Relaxed point defects in Ho2O3 (C2/m)

Each is one defect in a periodic cell, named by the atoms that it adds and removes. Nearby atoms may have rearranged, and its site needn't be the most stable one. Unless it was free, the lattice is the bulk crystal's, which may come from another functional.

One O vacancy (Ho30O44, charge +1, atomic moments summing to 0.7 μB), loosely relaxed in r2SCAN:
74
Lattice="-5.4193 1.7288 -8.4094 1.5026 -6.9151 -8.4059 -6.9219 -8.6438 -0.0035" pbc="T T T"
O -10.813 -13.79 -16.739
Ho -8.38 -10.391 -15.665
Ho -4.79 -6.899 -15.081
O -9.505 -12.069 -14.437
O -4.799 -8.731 -13.94
O -7.026 -6.937 -13.83
O -4.763 -5.133 -13.726
O -7.357 -10.424 -13.634
Ho -2.712 -5.174 -12.757
Ho -9.723 -10.335 -12.711
Ho -6.456 -12.114 -12.554
Ho -6.545 -8.681 -12.525
Ho -6.662 -5.181 -12.54
O -8.816 -8.604 -11.63
O -9.341 -12.108 -11.391
O -2.437 -6.888 -11.391
O -4.547 -8.758 -11.325
O -4.542 -1.585 -11.303
O -6.84 -13.831 -10.83
O -6.799 -10.479 -10.809
O -6.651 -6.878 -10.833
O -6.651 -3.495 -10.829
Ho -4.535 -6.968 -10.096
Ho -4.544 -3.381 -10.072
Ho -4.701 -10.423 -9.964
Ho -4.79 0.036 -9.873
Ho -7.909 -12.102 -9.569
Ho -7.837 -8.641 -9.571
Ho -1.008 -6.906 -9.582
Ho -7.785 -5.198 -9.568
O -2.938 -10.384 -8.677
O -9.877 -8.636 -8.696
O -9.859 -5.186 -8.7
O -2.977 -6.942 -8.603
O -2.968 -3.442 -8.601
O -5.422 -8.655 -8.478
O -5.407 -1.77 -8.465
O -5.413 -12.108 -8.389
O -5.362 -5.21 -8.45
O -7.881 -10.363 -8.162
O -0.908 -8.644 -8.207
O -7.868 -6.923 -8.152
O -0.952 -5.195 -8.164
O -7.862 -3.471 -8.172
Ho -9.929 -6.909 -7.297
Ho -2.971 -5.183 -7.255
Ho -2.923 -8.675 -7.248
Ho -2.986 -1.701 -7.243
Ho -6.044 -6.922 -6.956
Ho -6.133 -10.362 -6.87
Ho -6.083 -3.481 -6.919
Ho 0.731 -5.178 -6.772
O -4.05 -10.331 -6.026
O -4.011 -6.971 -5.987
O -4.051 -3.48 -6.01
O -4.134 -0.005 -6.024
O -6.335 -8.613 -5.552
O -6.309 -5.231 -5.573
O -6.332 -12.051 -5.523
O -1.856 -5.163 -5.296
O -8.959 -6.915 -5.174
O -1.952 -1.674 -5.222
Ho -4.347 -8.642 -4.285
Ho -4.281 -5.195 -4.315
Ho -4.309 -1.765 -4.317
Ho -7.978 -8.634 -4.129
Ho -1.146 -3.426 -4.107
O -3.42 -6.937 -3.212
O -3.455 -3.491 -3.176
O -6.007 -8.626 -2.858
O -5.984 -5.237 -2.892
O -1.413 -1.628 -2.419
Ho -6.243 -6.915 -1.502
Ho -2.416 -3.476 -1.159

One Ho vacancy (Ho29O45, charge -3), loosely relaxed in r2SCAN:
74
Lattice="-5.4193 1.7288 -8.4094 1.5026 -6.9151 -8.4059 -6.9219 -8.6438 -0.0035" pbc="T T T"
Ho -8.371 -10.504 -15.644
Ho -4.661 -6.92 -15.252
O -9.587 -11.931 -14.328
O -4.837 -5.182 -13.98
O -4.896 -8.667 -13.935
O -7.345 -6.907 -13.694
O -7.335 -10.384 -13.615
Ho -2.603 -5.185 -12.959
Ho -9.718 -10.372 -12.717
Ho -6.543 -12.092 -12.47
Ho -6.58 -8.632 -12.501
Ho -6.532 -5.201 -12.515
O -8.852 -8.609 -11.641
O -1.951 -6.912 -11.588
O -8.954 -12.077 -11.528
O -4.487 -8.653 -11.266
O -4.437 -5.193 -11.345
O -4.527 -1.681 -11.309
O -6.707 -6.893 -10.903
O -6.743 -10.37 -10.751
O -6.715 -3.475 -10.779
O -6.794 -13.787 -10.702
Ho -4.654 -10.394 -9.959
Ho -4.687 -6.882 -9.993
Ho -4.595 -3.461 -10.049
Ho -11.652 -8.61 -9.931
Ho -7.926 -8.634 -9.564
Ho -7.915 -5.198 -9.573
Ho -7.866 -12.082 -9.535
Ho -0.924 -6.9 -9.533
O -9.893 -8.791 -8.817
O -9.881 -5.051 -8.799
O -2.958 -6.909 -8.667
O -2.94 -10.451 -8.634
O -2.965 -3.388 -8.623
O 1.24 -6.922 -8.539
O -5.463 -12.106 -8.406
O -5.28 -8.701 -8.357
O -5.271 -5.139 -8.387
O -5.485 -1.712 -8.418
O -7.655 -6.916 -8.342
O -1.003 -8.68 -8.152
O -7.849 -10.334 -8.13
O -1.011 -5.149 -8.11
O -7.832 -3.502 -8.132
Ho -3.029 -8.672 -7.291
Ho -3.03 -5.162 -7.267
Ho -2.968 -1.598 -7.243
Ho 0.79 -5.19 -6.862
Ho -6.112 -3.452 -6.85
Ho -6.142 -10.385 -6.834
Ho -6.221 -6.918 -6.818
O -4.082 -10.388 -6.018
O -4.112 -6.922 -6.049
O -4.068 -3.441 -5.993
O -4.179 -0.168 -5.927
O -6.421 -12.104 -5.543
O -6.352 -8.657 -5.524
O -6.333 -5.172 -5.522
O -1.973 -5.195 -5.215
O -1.909 -1.725 -5.218
O -8.806 -6.905 -5.054
Ho -4.276 -8.644 -4.342
Ho -4.275 -5.196 -4.315
Ho -4.288 -1.718 -4.292
Ho -8.077 -8.649 -4.075
Ho -1.163 -3.461 -4.087
O -3.455 -6.933 -3.235
O -3.509 -3.499 -3.129
O -5.995 -8.646 -2.897
O -5.998 -5.216 -2.881
O -1.391 -1.768 -2.374
Ho -6.206 -6.956 -1.53
Ho -2.416 -3.492 -1.121

One Ho vacancy (Ho29O45, charge -2, atomic moments summing to 0.9 μB), loosely relaxed in r2SCAN:
74
Lattice="-5.4193 1.7288 -8.4094 1.5026 -6.9151 -8.4059 -6.9219 -8.6438 -0.0035" pbc="T T T"
Ho -8.369 -10.495 -15.64
Ho -4.653 -6.923 -15.252
O -9.576 -11.942 -14.33
O -4.838 -5.183 -13.981
O -4.892 -8.668 -13.939
O -7.341 -6.905 -13.678
O -7.332 -10.372 -13.62
Ho -2.652 -5.186 -12.932
Ho -9.721 -10.372 -12.722
Ho -6.522 -12.047 -12.461
Ho -6.575 -8.628 -12.504
Ho -6.534 -5.193 -12.52
O -8.857 -8.613 -11.636
O -1.942 -6.911 -11.589
O -8.959 -12.083 -11.526
O -4.493 -8.647 -11.273
O -4.443 -5.198 -11.347
O -4.524 -1.683 -11.307
O -6.792 -13.796 -10.766
O -6.745 -10.371 -10.76
O -6.728 -6.89 -10.844
O -6.717 -3.478 -10.781
Ho -4.597 -3.461 -10.051
Ho -4.652 -10.386 -9.96
Ho -4.673 -6.886 -9.989
Ho -11.644 -8.614 -9.929
Ho -7.93 -8.644 -9.578
Ho -7.914 -5.18 -9.594
Ho -7.878 -12.075 -9.536
Ho -0.929 -6.919 -9.531
O -9.886 -8.757 -8.795
O -9.88 -5.075 -8.792
O -2.956 -6.915 -8.66
O -2.944 -10.449 -8.632
O 1.233 -6.906 -8.552
O -2.969 -3.388 -8.622
O -5.47 -12.115 -8.427
O -5.302 -8.682 -8.363
O -5.286 -5.159 -8.386
O -5.474 -1.71 -8.418
O -7.703 -6.909 -8.311
O -7.854 -10.336 -8.141
O -0.998 -8.683 -8.148
O -1.001 -5.151 -8.135
O -7.838 -3.503 -8.137
Ho -3.021 -8.674 -7.283
Ho -3.019 -5.163 -7.268
Ho -2.971 -1.602 -7.239
Ho 0.793 -5.194 -6.867
Ho -6.109 -3.449 -6.859
Ho -6.147 -10.385 -6.836
Ho -6.183 -6.919 -6.814
O -4.084 -10.387 -6.023
O -4.103 -6.924 -6.042
O -4.068 -3.448 -5.995
O -4.17 -0.16 -5.92
O -6.411 -12.107 -5.548
O -6.357 -8.652 -5.527
O -6.34 -5.177 -5.526
O -1.963 -5.2 -5.224
O -1.901 -1.737 -5.228
O -8.813 -6.902 -5.021
Ho -4.277 -8.644 -4.334
Ho -4.273 -5.19 -4.314
Ho -4.286 -1.722 -4.295
Ho -8.061 -8.695 -4.063
Ho -1.156 -3.47 -4.092
O -3.464 -6.928 -3.228
O -3.508 -3.497 -3.126
O -5.997 -8.646 -2.896
O -5.998 -5.208 -2.879
O -1.378 -1.765 -2.381
Ho -6.199 -6.95 -1.529
Ho -2.418 -3.489 -1.123

One interstitial O atom (Ho30O46, charge -1, atomic moments summing to 0.9 μB), loosely relaxed in r2SCAN:
76
Lattice="-5.4193 1.7288 -8.4094 1.5026 -6.9151 -8.4059 -6.9219 -8.6438 -0.0035" pbc="T T T"
Ho -8.422 -10.358 -15.654
Ho -4.661 -6.885 -15.258
O -9.529 -12.071 -14.441
O -4.885 -5.15 -13.95
O -4.835 -8.637 -13.948
O -7.345 -10.367 -13.654
O -7.348 -6.914 -13.656
Ho -9.643 -10.372 -12.675
Ho -2.793 -5.153 -12.738
Ho -6.55 -12.098 -12.508
Ho -6.546 -8.644 -12.523
Ho -6.552 -5.212 -12.467
O -8.856 -12.114 -11.573
O -8.878 -8.609 -11.613
O -2.145 -6.885 -11.52
O -4.51 -8.634 -11.309
O -4.499 -5.129 -11.309
O -4.432 -1.725 -11.222
O -6.723 -13.852 -10.831
O -6.741 -10.36 -10.841
O -6.724 -6.877 -10.791
O -6.769 -3.438 -10.759
Ho -4.688 -10.346 -9.984
Ho -4.618 -6.882 -10.016
Ho -11.619 -8.656 -9.949
Ho -4.689 -3.438 -9.946
Ho -7.875 -8.562 -9.621
Ho -0.991 -6.966 -9.621
Ho -7.802 -12.097 -9.545
Ho -7.839 -5.158 -9.531
O -2.959 -10.371 -8.673
O -9.879 -8.658 -8.654
O -9.877 -5.164 -8.65
O -2.908 -3.45 -8.668
O -2.975 -6.871 -8.618
O -5.499 -5.161 -8.453
O -5.429 -12.093 -8.41
O -5.342 -8.595 -8.415
O -12.254 -6.933 -8.385
O -5.51 -1.73 -8.447
O -7.809 -10.224 -8.311
O -0.893 -5.32 -8.299
O -0.984 -8.634 -8.157
O -7.899 -6.9 -8.154
O -7.897 -3.444 -8.122
Ho -3.018 -8.632 -7.269
Ho -9.946 -6.914 -7.272
Ho -2.811 -5.13 -7.191
Ho -2.811 -1.758 -7.21
Ho -6.122 -6.913 -6.89
Ho -6.135 -3.456 -6.853
Ho -6.217 -10.437 -6.836
Ho 0.707 -5.107 -6.834
O -1 -3.451 -6.744
O -4.107 -10.372 -6.05
O -4.042 -3.444 -6.056
O -4.082 -6.918 -6.007
O -4.099 0.017 -6.025
O -6.373 -8.646 -5.559
O -6.331 -5.19 -5.536
O -6.235 -12.088 -5.333
O -8.882 -6.903 -5.241
O -2.019 -5.259 -5.09
O -2.011 -1.621 -5.108
Ho -4.292 -8.642 -4.339
Ho -4.276 -5.204 -4.303
Ho -4.29 -1.704 -4.337
Ho -8.02 -8.59 -4.091
Ho -1.197 -3.442 -4.115
O -3.51 -3.443 -3.172
O -3.554 -6.941 -3.112
O -5.987 -8.666 -2.894
O -6.005 -5.182 -2.877
O -1.349 -1.731 -2.376
Ho -6.154 -6.933 -1.582
Ho -2.423 -3.463 -1.139

One interstitial Ho atom (Ho31O45, charge +3), loosely relaxed in r2SCAN:
76
Lattice="-5.4193 1.7288 -8.4094 1.5026 -6.9151 -8.4059 -6.9219 -8.6438 -0.0035" pbc="T T T"
Ho -8.326 -10.357 -15.636
Ho -4.806 -6.93 -15.124
O -9.572 -11.953 -14.48
O -4.677 -8.714 -13.918
O -4.731 -5.168 -13.894
O -6.982 -10.397 -13.833
O -6.952 -6.97 -13.824
Ho -9.852 -10.381 -12.688
Ho -2.77 -5.21 -12.661
Ho -6.389 -8.677 -12.552
Ho -6.602 -12.149 -12.532
Ho -6.541 -5.218 -12.528
O -8.906 -12.069 -11.635
O -2.044 -6.939 -11.468
O -9.379 -8.646 -11.381
O -4.487 -8.671 -11.311
O -4.556 -5.251 -11.305
O -4.619 -1.84 -11.308
O -6.849 -13.808 -10.765
O -6.843 -10.302 -10.814
O -6.813 -7.039 -10.804
O -6.858 -3.53 -10.849
Ho -11.509 -8.692 -10.091
Ho -4.698 -10.358 -9.994
Ho -4.653 -6.965 -10.01
Ho -4.84 -3.568 -9.996
Ho -7.964 -8.659 -9.69
Ho -7.908 -12.06 -9.561
Ho -7.883 -5.257 -9.573
Ho -0.995 -6.923 -9.459
O -3.036 -3.561 -8.75
O -9.93 -5.114 -8.73
O -2.985 -10.404 -8.647
O -9.979 -8.663 -8.552
O -2.999 -6.949 -8.597
O -5.584 -12.036 -8.492
O -5.563 -5.281 -8.481
O -5.473 -15.456 -8.373
O -5.35 -8.685 -8.403
O -5.448 -1.834 -8.425
O -0.95 -8.688 -8.189
O -0.997 -5.159 -8.185
O -7.882 -3.504 -8.225
O -7.985 -10.294 -8.025
O -7.981 -7.04 -8.035
Ho -10.438 -6.695 -7.41
Ho -3.522 -1.986 -7.432
Ho -2.927 -8.686 -7.221
Ho -2.957 -5.231 -7.226
Ho -5.99 -10.425 -6.97
Ho -5.985 -6.914 -6.987
Ho 0.525 -5.122 -6.683
Ho -6.373 -3.597 -6.712
Ho -8.621 -8.662 -6.575
O -4.14 -3.634 -6.06
O -4.078 -0.01 -6.078
O -4.015 -7.002 -5.966
O -4.003 -10.353 -5.917
O -6.6 -8.667 -5.645
O -6.375 -11.959 -5.502
O -6.354 -5.388 -5.507
O -1.63 -5.204 -5.408
O -8.997 -7.011 -5.165
O -2.059 -1.655 -5.148
Ho -4.415 -8.642 -4.264
Ho -4.362 -5.246 -4.273
Ho -4.235 -1.744 -4.284
Ho -1.188 -3.459 -4.106
Ho -8.084 -8.65 -3.753
O -3.482 -6.99 -3.212
O -3.497 -3.508 -3.198
O -6.08 -8.549 -2.872
O -6.075 -5.165 -2.911
O -1.307 -1.735 -2.344
Ho -6.319 -6.805 -1.527
Ho -2.457 -3.501 -1.175

One interstitial Ho atom (Ho31O45, charge +2, atomic moments summing to 1 μB), loosely relaxed in r2SCAN:
76
Lattice="-5.4193 1.7288 -8.4094 1.5026 -6.9151 -8.4059 -6.9219 -8.6438 -0.0035" pbc="T T T"
Ho -8.353 -10.348 -15.639
Ho -4.773 -6.923 -15.143
O -9.575 -11.933 -14.459
O -4.705 -8.711 -13.917
O -4.736 -5.168 -13.888
O -7.03 -10.394 -13.819
O -6.988 -6.96 -13.815
Ho -9.842 -10.373 -12.696
Ho -2.77 -5.213 -12.67
Ho -6.415 -8.673 -12.555
Ho -6.613 -12.152 -12.534
Ho -6.552 -5.218 -12.525
O -8.921 -12.071 -11.63
O -2.031 -6.935 -11.474
O -9.332 -8.636 -11.414
O -4.496 -8.674 -11.309
O -4.557 -5.249 -11.298
O -4.61 -1.831 -11.302
O -6.845 -13.808 -10.767
O -6.84 -10.316 -10.832
O -6.816 -7.029 -10.824
O -6.855 -3.527 -10.839
Ho -11.513 -8.682 -10.058
Ho -4.71 -10.366 -9.99
Ho -4.676 -6.967 -10.004
Ho -4.834 -3.56 -9.988
Ho -7.954 -8.663 -9.7
Ho -7.913 -12.074 -9.568
Ho -7.889 -5.25 -9.574
Ho -0.986 -6.935 -9.461
O -2.99 -10.391 -8.655
O -9.915 -5.093 -8.734
O -3.032 -3.602 -8.75
O -9.95 -8.658 -8.558
O -3.002 -6.957 -8.606
O -5.565 -12.049 -8.471
O -5.56 -5.271 -8.467
O -5.395 -8.681 -8.414
O 1.447 -6.845 -8.372
O -5.443 -1.811 -8.427
O -0.957 -8.691 -8.181
O -0.992 -5.177 -8.177
O -7.886 -3.489 -8.219
O -7.993 -10.338 -8.104
O -7.967 -7.014 -8.083
Ho -10.351 -6.71 -7.376
Ho -3.478 -1.981 -7.44
Ho -2.935 -8.687 -7.216
Ho -2.963 -5.241 -7.22
Ho -6.019 -6.914 -6.966
Ho -6.048 -10.41 -6.949
Ho 0.561 -5.135 -6.699
Ho -6.356 -3.577 -6.725
Ho -8.584 -8.699 -6.615
O -4.141 -3.63 -6.052
O -4.087 -0.047 -6.063
O -4.016 -6.991 -5.984
O -4.013 -10.347 -5.934
O -6.526 -8.638 -5.588
O -6.381 -11.971 -5.502
O -6.359 -5.36 -5.504
O -1.658 -5.204 -5.389
O -9.006 -6.993 -5.165
O -2.06 -1.68 -5.119
Ho -4.432 -8.64 -4.286
Ho -4.363 -5.242 -4.27
Ho -4.237 -1.738 -4.304
Ho -1.185 -3.457 -4.101
Ho -8.082 -8.637 -3.777
O -3.478 -6.985 -3.226
O -3.509 -3.509 -3.188
O -6.082 -8.557 -2.854
O -6.073 -5.181 -2.895
O -1.308 -1.732 -2.342
Ho -6.317 -6.829 -1.491
Ho -2.455 -3.492 -1.176

O in place of one Ho atom (Ho29O46, charge +1, atomic moments summing to 1.7 μB), loosely relaxed in r2SCAN:
75
Lattice="-5.4193 1.7288 -8.4094 1.5026 -6.9151 -8.4059 -6.9219 -8.6438 -0.0035" pbc="T T T"
Ho -8.417 -10.422 -15.676
Ho -4.627 -6.948 -15.307
O -9.51 -12.17 -14.438
O -4.892 -8.656 -13.972
O -4.86 -5.227 -13.959
O -7.435 -10.403 -13.634
O -7.473 -6.906 -13.629
Ho -9.747 -10.418 -12.752
Ho -2.843 -5.228 -12.689
Ho -6.445 -12.095 -12.549
Ho -6.558 -8.685 -12.537
Ho -6.542 -5.207 -12.516
O -1.908 -6.958 -11.611
O -8.973 -8.739 -11.498
O -9.251 -12.141 -11.434
O -4.575 -1.68 -11.372
O -4.57 -8.626 -11.266
O -4.552 -5.347 -11.293
O -6.773 -10.458 -10.865
O -6.755 -13.809 -10.764
O -6.859 -6.942 -10.797
O -6.731 -3.462 -10.838
Ho -4.558 -3.491 -10.126
Ho -11.586 -8.656 -10.006
Ho -4.705 -10.407 -9.949
Ho -4.871 -6.943 -9.772
Ho -7.899 -12.136 -9.624
Ho -7.813 -8.702 -9.57
Ho -7.805 -5.154 -9.562
Ho -0.961 -6.945 -9.511
O -2.941 -10.425 -8.664
O -9.827 -8.565 -8.634
O -3.021 -6.949 -8.597
O -9.823 -5.293 -8.637
O -2.974 -3.401 -8.636
O -5.446 -8.846 -8.498
O 1.406 -6.937 -8.474
O -5.316 -5.011 -8.521
O -5.432 -1.66 -8.471
O -5.368 -12.151 -8.372
O -7.861 -10.426 -8.241
O -1.022 -5.183 -8.164
O -1 -8.672 -8.13
O -7.794 -6.933 -8.131
O -7.879 -3.467 -8.147
Ho -3.033 -8.742 -7.294
Ho -3.039 -5.123 -7.318
Ho -2.908 -1.694 -7.232
Ho -9.833 -6.923 -7.129
Ho 0.769 -5.232 -6.902
Ho -6.065 -3.5 -6.95
Ho -6.268 -10.381 -6.812
O -5.687 -7.154 -6.343
O -4.185 -10.347 -5.987
O -4.297 -6.974 -5.989
O -3.987 -3.314 -6.004
O -4.051 -0.041 -6.003
O -6.347 -12.198 -5.57
O -6.137 -8.238 -5.626
O -6.214 -4.997 -5.418
O -1.422 -1.609 -5.45
O -2.065 -5.26 -5.255
O -8.909 -6.883 -5.138
Ho -4.434 -1.711 -4.272
Ho -4.144 -8.715 -4.158
Ho -4.259 -5.12 -4.243
Ho -1.128 -3.452 -4.144
Ho -8.16 -8.599 -4.016
O -3.494 -3.389 -3.168
O -3.523 -6.9 -3.123
O -6.055 -8.665 -3
O -5.964 -5.228 -2.835
O -1.347 -1.729 -2.386
Ho -6.157 -6.965 -1.581
Ho -2.389 -3.46 -1.157

O in place of one Ho atom (Ho29O46, charge +3, atomic moments summing to 1.7 μB), loosely relaxed in r2SCAN:
75
Lattice="-5.4193 1.7288 -8.4094 1.5026 -6.9151 -8.4059 -6.9219 -8.6438 -0.0035" pbc="T T T"
Ho -8.383 -10.338 -15.671
Ho -4.6 -6.986 -15.257
O -9.308 -12.282 -14.217
O -4.921 -8.688 -13.969
O -4.976 -5.283 -13.918
O -7.379 -10.348 -13.669
O -7.487 -6.874 -13.642
O -8.697 -13.11 -13.165
Ho -9.687 -10.243 -12.717
Ho -6.63 -8.547 -12.598
Ho -6.459 -12.047 -12.517
Ho -6.625 -5.177 -12.508
O -8.996 -8.54 -11.597
O -1.726 -7.276 -11.495
O -4.584 -5.167 -11.433
O -4.617 -8.677 -11.313
O -4.466 -1.794 -11.3
O -8.17 -11.099 -11.144
O -6.894 -10.336 -10.93
O -6.77 -13.795 -10.819
O -6.828 -6.866 -10.79
O -6.827 -3.511 -10.788
Ho -11.621 -8.707 -10.022
Ho -4.714 -6.924 -10.027
Ho -4.722 -10.329 -9.854
Ho -4.745 -3.475 -9.946
Ho -7.938 -8.616 -9.594
Ho -7.953 -5.213 -9.544
Ho -0.865 -6.96 -9.429
Ho -7.651 -12.246 -9.312
O -2.989 -10.384 -8.675
O -9.914 -8.755 -8.736
O -2.945 -6.914 -8.724
O -2.89 -3.567 -8.745
O -5.407 -8.592 -8.453
O -9.998 -5.216 -8.525
O -5.443 -5.206 -8.479
O -5.51 -1.797 -8.514
O -5.476 -12.159 -8.41
O -5.364 1.64 -8.342
O -7.793 -10.362 -8.239
O -7.939 -3.473 -8.183
O -0.96 -8.696 -8.128
O -7.986 -6.967 -8.132
O -0.904 -5.304 -7.962
Ho -3.017 -8.626 -7.267
Ho -10.053 -7.103 -7.333
Ho -2.898 -1.833 -7.284
Ho -3.005 -5.226 -7.244
Ho -6.126 -6.903 -6.95
Ho -6.193 -3.478 -6.892
Ho 0.857 -5.307 -6.788
Ho -6.33 -10.374 -6.669
O -4.09 -6.9 -6.063
O -4.098 -3.431 -6.071
O -4.004 -0.283 -6.145
O -4.176 -10.381 -6.002
O -6.354 -5.202 -5.569
O -6.24 -12.243 -5.513
O -6.405 -8.501 -5.527
O -1.528 -1.788 -5.432
O -8.941 -6.792 -5.328
O -2.033 -5.191 -5.197
Ho -4.426 -1.753 -4.389
Ho -4.365 -8.566 -4.339
Ho -4.314 -5.148 -4.313
Ho -8.059 -8.692 -4.062
Ho -1.13 -3.524 -4.137
O -3.502 -3.418 -3.24
O -3.85 -6.88 -2.987
O -6.11 -8.699 -2.91
O -6.081 -5.056 -2.886
O -1.395 -1.73 -2.437
Ho -6.065 -6.893 -1.69
Ho -2.474 -3.479 -1.204

O in place of one Ho atom (Ho29O46, charge -1), loosely relaxed in r2SCAN:
75
Lattice="-5.4193 1.7288 -8.4094 1.5026 -6.9151 -8.4059 -6.9219 -8.6438 -0.0035" pbc="T T T"
Ho -8.412 -10.409 -15.658
Ho -4.644 -6.921 -15.285
O -9.525 -12.135 -14.427
O -4.872 -8.632 -13.976
O -4.875 -5.194 -13.945
O -7.422 -10.404 -13.623
O -7.434 -6.908 -13.64
Ho -9.725 -10.399 -12.748
Ho -2.814 -5.212 -12.725
Ho -6.419 -12.089 -12.554
Ho -6.547 -8.674 -12.52
Ho -6.562 -5.209 -12.48
O -1.896 -6.931 -11.622
O -8.914 -8.721 -11.533
O -9.231 -12.122 -11.436
O -4.558 -1.668 -11.377
O -4.527 -8.561 -11.302
O -4.536 -5.337 -11.292
O -6.71 -10.464 -10.866
O -6.788 -13.819 -10.756
O -6.827 -6.942 -10.825
O -6.723 -3.434 -10.844
Ho -4.575 -10.37 -10.071
Ho -4.552 -3.501 -10.12
Ho -11.629 -8.676 -9.977
Ho -4.893 -6.938 -9.744
Ho -7.871 -12.1 -9.615
Ho -7.818 -8.646 -9.521
Ho -0.97 -6.932 -9.526
Ho -7.844 -5.216 -9.509
O -9.882 -8.62 -8.656
O -2.947 -3.397 -8.655
O -2.927 -10.426 -8.647
O -5.393 -8.927 -8.589
O -3.02 -6.942 -8.604
O -9.881 -5.229 -8.634
O 1.356 -6.929 -8.469
O -5.265 -4.98 -8.518
O -5.447 -1.654 -8.459
O -5.393 -12.145 -8.365
O -7.878 -10.395 -8.186
O -7.821 -6.931 -8.21
O -1.024 -5.17 -8.161
O -1.005 -8.667 -8.136
O -7.879 -3.483 -8.138
Ho -3.026 -8.718 -7.275
Ho -3.06 -5.117 -7.323
Ho -9.724 -6.924 -7.213
Ho -2.95 -1.698 -7.243
Ho -6.126 -10.358 -6.947
Ho 0.752 -5.2 -6.87
Ho -6.073 -3.508 -6.918
O -5.679 -7.315 -6.389
O -4.099 -10.394 -6.021
O -3.992 -3.351 -6.033
O -4.072 -0.004 -6.03
O -4.273 -7.035 -5.933
O -6.377 -12.114 -5.582
O -6.154 -8.45 -5.58
O -2.048 -5.243 -5.255
O -6.223 -4.866 -5.34
O -1.747 -1.652 -5.304
O -8.914 -6.882 -5.14
Ho -4.31 -5.158 -4.274
Ho -4.361 -1.699 -4.31
Ho -4.189 -8.694 -4.18
Ho -8.127 -8.596 -4.05
Ho -1.135 -3.45 -4.147
O -3.479 -6.927 -3.139
O -3.64 -3.422 -3.097
O -6.038 -8.676 -2.928
O -5.957 -5.307 -2.817
O -1.379 -1.754 -2.379
Ho -6.21 -6.97 -1.527
Ho -2.396 -3.483 -1.148

O in place of one Ho atom (Ho29O46, charge -3), loosely relaxed in r2SCAN:
75
Lattice="-5.4193 1.7288 -8.4094 1.5026 -6.9151 -8.4059 -6.9219 -8.6438 -0.0035" pbc="T T T"
Ho -8.421 -10.327 -15.689
Ho -4.745 -6.982 -15.214
O -9.523 -12.111 -14.477
O -4.804 -8.763 -13.976
O -4.79 -5.229 -13.926
O -7.068 -6.937 -13.789
O -7.426 -10.382 -13.644
Ho -9.694 -10.298 -12.762
Ho -2.815 -5.178 -12.757
Ho -6.505 -12.109 -12.566
Ho -6.535 -8.648 -12.524
Ho -6.555 -5.156 -12.542
O -8.829 -8.604 -11.627
O -1.961 -6.914 -11.637
O -9.153 -12.063 -11.496
O -4.538 -8.508 -11.327
O -4.547 -5.235 -11.318
O -4.473 -1.589 -11.33
O -6.717 -3.277 -10.929
O -6.823 -13.803 -10.818
O -6.731 -10.433 -10.846
O -6.811 -6.901 -10.84
Ho -4.573 -10.308 -10.099
Ho -4.596 -3.428 -10.109
Ho -11.632 -8.561 -9.957
Ho -4.877 -6.871 -9.795
Ho -7.896 -12.052 -9.607
Ho -0.979 -6.894 -9.594
Ho -7.803 -8.6 -9.519
Ho -7.825 -5.176 -9.533
O -2.949 -10.335 -8.678
O -9.872 -8.632 -8.689
O -2.992 -6.868 -8.691
O -9.88 -5.138 -8.661
O -5.508 -4.951 -8.682
O -2.97 -3.452 -8.664
O -5.448 -8.809 -8.62
O -5.39 -12.041 -8.368
O 1.404 -6.909 -8.428
O -5.369 -1.667 -8.42
O -0.976 -8.621 -8.222
O -7.889 -6.885 -8.232
O -0.947 -5.156 -8.239
O -7.897 -3.393 -8.178
O -7.905 -10.375 -8.131
Ho -9.82 -6.889 -7.268
Ho -3.05 -1.713 -7.295
Ho -2.97 -8.582 -7.233
Ho -2.918 -5.189 -7.21
Ho -6.063 -10.284 -6.956
Ho -6.105 -3.611 -6.941
Ho 0.669 -5.215 -6.777
O -3.991 -10.257 -6.096
O -4.131 -0.002 -6.085
O -4.029 -3.547 -6.047
O -3.795 -6.872 -5.93
O -6.212 -12.111 -5.594
O -6.317 -8.468 -5.472
O -6.339 -5.059 -5.441
O -1.529 -5.104 -5.439
O -8.988 -6.895 -5.187
O -2.08 -1.704 -5.243
O -6.315 -9.817 -4.784
Ho -4.295 -8.583 -4.254
Ho -4.415 -5.219 -4.349
Ho -4.325 -1.725 -4.347
Ho -0.967 -3.34 -4.198
Ho -8.163 -8.623 -4.107
O -3.373 -6.851 -3.197
O -3.777 -3.454 -3.089
O -6.02 -5.266 -2.858
O -5.856 -8.486 -2.711
O -1.371 -1.692 -2.411
Ho -6.289 -6.855 -1.432
Ho -2.46 -3.441 -1.231
